Relaxed surfaces of SrZnFeP2O8 (P-1)

Miller indices refer to the conventional cell with roughly a = 5.5 Å, b = 7.0 Å, c = 9.5 Å, alpha = 107.5°, beta = 105.5°, gamma = 98.1°. A slab's termination, or an adsorbate's site, needn't be the most stable one. Unless it was free, the lattice is the bulk crystal's, which may come from another functional.

A (010) slab (8 Fe, 64 O, 16 P, 8 Sr and 8 Zn atoms), relaxed in r2SCAN:
104
Lattice="9.4916 0 0 3.3628 10.4142 0 0 0 27.008" pbc="T T F"
O 8.883 2.136 7.9
O 9.822 4.495 7.854
O 10.564 7.343 7.9
O 11.504 9.702 7.853
O 5.57 3.56 8.279
O 7.252 8.768 8.278
Fe 9.634 0.474 8.591
O 3.63 0.889 8.605
Fe 11.315 5.681 8.591
O 5.312 6.095 8.605
Sr 6.439 1.294 8.759
P 9.327 3.355 8.752
Sr 8.12 6.502 8.759
P 11.009 8.562 8.751
O 3.348 4.473 8.88
O 5.029 9.68 8.879
P 4.921 4.658 9.071
P 6.602 9.865 9.071
Zn 2.932 2.551 9.283
Zn 4.614 7.758 9.283
O 8.177 3.83 9.63
O 9.859 9.037 9.63
O 1.031 2.831 9.657
O 2.713 8.038 9.657
O 8.38 0.798 10.213
O 10.061 6.005 10.213
O 5.211 4.536 10.578
O 6.893 9.743 10.577
O 5.539 1.412 11.152
O 7.221 6.618 11.152
O 3.277 2.62 11.329
O 4.959 7.827 11.329
P 8.854 0.636 11.644
O 0.935 0.739 11.62
P 10.536 5.843 11.644
O 2.616 5.946 11.62
Zn 1.285 2.705 11.904
Sr 7.387 4.005 11.94
Zn 2.967 7.912 11.904
Sr 9.068 9.212 11.939
P 4.469 1.909 12.092
P 6.15 7.116 12.092
O 10.063 4.489 12.212
Fe 4.012 4.695 12.224
O 11.744 9.696 12.212
Fe 5.694 9.902 12.223
O 8.421 1.788 12.543
O 10.102 6.996 12.543
O 3.88 0.762 12.941
O 5.562 5.969 12.941
O 5.034 3.022 13.032
O 6.716 8.229 13.032
O 1.722 2.47 13.976
O 3.403 7.677 13.976
O 2.876 4.73 14.067
O 4.557 9.937 14.067
O 7.827 3.704 14.465
O 9.509 8.911 14.465
Fe 2.744 0.798 14.785
O 6.185 1.004 14.796
Fe 4.425 6.005 14.784
O 7.866 6.21 14.796
P 2.287 3.583 14.916
P 3.969 8.79 14.916
Sr 8.861 1.487 15.068
Zn 5.471 2.787 15.104
Sr 10.542 6.694 15.068
Zn 7.153 7.994 15.104
O 5.821 4.753 15.388
P 7.393 4.856 15.364
O 7.503 9.961 15.388
P 9.075 10.064 15.364
O 3.479 2.873 15.679
O 5.16 8.08 15.678
O 10.708 4.081 15.856
O 12.39 9.288 15.856
O 1.545 0.957 16.431
O 3.226 6.164 16.43
O 7.868 4.695 16.795
O 9.55 9.902 16.795
O 8.071 1.663 17.378
O 5.725 2.661 17.351
O 9.752 6.869 17.378
O 7.406 7.868 17.351
Zn 3.824 2.942 17.725
Zn 5.506 8.149 17.725
P 1.835 0.834 17.937
P 3.517 6.041 17.937
O 3.408 1.02 18.129
O 5.09 6.226 18.128
Sr 9.809 4.197 18.249
Sr 11.491 9.405 18.249
P 6.921 2.137 18.257
P 8.602 7.344 18.256
O 3.126 4.604 18.403
Fe 6.614 5.019 18.417
O 4.807 9.81 18.403
Fe 8.295 10.226 18.417
O 1.186 1.931 18.73
O 2.868 7.139 18.729
O 7.365 3.356 19.108
O 9.046 8.563 19.108
O 6.426 0.997 19.155
O 8.107 6.205 19.154

A (1-11) slab (8 Fe, 64 O, 16 P, 8 Sr and 8 Zn atoms), relaxed in r2SCAN:
104
Lattice="8.1056 0 0 0.9512 9.7383 0 0 0 31.3635" pbc="T T F"
O 2.967 2.176 7.935
O 5.411 2.776 8.096
Zn 1.822 3.575 8.229
O 8.082 3.122 8.583
Fe 6.454 4.386 8.599
P 4.262 2.061 8.778
O 2.053 5.31 8.886
O 7.699 5.991 8.97
O 4.495 0.581 9.09
O 7.923 0.693 9.351
O 5.05 5.338 9.437
Sr 7.143 8.622 9.617
P 0.944 6.022 9.715
P 8.05 2.124 9.804
O 1.313 7.473 9.99
O 4.007 2.714 10.205
Sr 3.091 9.3 10.263
O 4.97 7.671 10.372
O 1.315 2.335 10.524
O 6.913 2.615 10.737
P 4.918 6.178 10.709
Fe 2.701 4.045 10.914
O 0.852 5.192 11.056
O 3.574 5.821 11.375
Zn 5.088 1.729 11.574
O 6.085 5.864 11.709
Zn 7.219 4.301 11.796
O 6.106 0.074 11.887
O 0.516 0.213 12.112
O 3.29 0.831 12.303
Fe 1.461 1.988 12.629
P 8.276 9.5 12.785
O 5.204 3.101 13.006
O 2.726 3.651 13.007
O 8.292 8.013 13.111
O 3.849 8.272 13.246
O 8.124 3.259 13.26
Sr 2.108 6.429 13.367
P 4.119 9.713 13.609
P 4.054 3.77 13.815
Sr 6.083 7.014 14.089
O 7.203 0.515 14.158
O 4.312 5.214 14.167
O 4.474 0.093 14.438
O 1.997 0.642 14.407
O 8.043 5.457 14.371
P 8.003 3.964 14.661
Fe 5.749 1.762 14.808
O 3.944 2.913 15.121
O 6.687 3.525 15.306
O 1.075 3.571 15.584
Zn 0.929 9.176 15.572
Zn 2.216 2.034 15.792
O 2.07 7.64 15.779
O 4.564 7.686 16.057
O 7.307 8.297 16.242
Fe 5.502 9.449 16.556
P 3.248 7.247 16.703
O 5.825 1.379 16.926
O 0.197 0.83 16.956
O 3.208 5.754 16.993
O 3.096 0.957 17.206
O 6.939 5.996 17.196
Sr 5.167 4.196 17.275
P 7.197 7.441 17.549
P 7.131 1.497 17.755
Sr 1.037 4.782 17.996
O 7.402 2.939 18.118
O 3.127 7.951 18.103
O 2.958 3.198 18.253
O 8.524 7.56 18.356
O 6.046 8.11 18.357
P 2.975 1.711 18.578
Fe 1.684 9.222 18.734
O 7.01 0.641 19.061
O 1.677 1.259 19.251
O 4.193 1.399 19.476
Zn 4.032 6.91 19.568
O 5.165 5.347 19.655
Zn 6.163 9.481 19.789
O 7.677 5.39 19.989
O 2.293 6.018 20.307
Fe 8.549 7.166 20.45
O 4.338 8.595 20.626
P 6.333 5.032 20.655
O 1.83 8.875 20.839
O 6.28 3.54 20.991
Sr 8.159 1.911 21.101
O 7.244 8.497 21.159
O 1.832 3.738 21.374
P 2.201 5.189 21.648
P 3.201 9.087 21.56
Sr 4.108 2.588 21.746
O 6.2 5.872 21.926
O 2.376 0.779 22.013
O 5.804 0.892 22.274
O 3.551 5.219 22.393
O 1.092 5.901 22.477
P 6.988 9.149 22.585
Fe 4.796 6.824 22.765
O 3.169 8.088 22.781
Zn 1.323 7.635 23.135
O 5.839 8.435 23.268
O 8.284 9.035 23.428
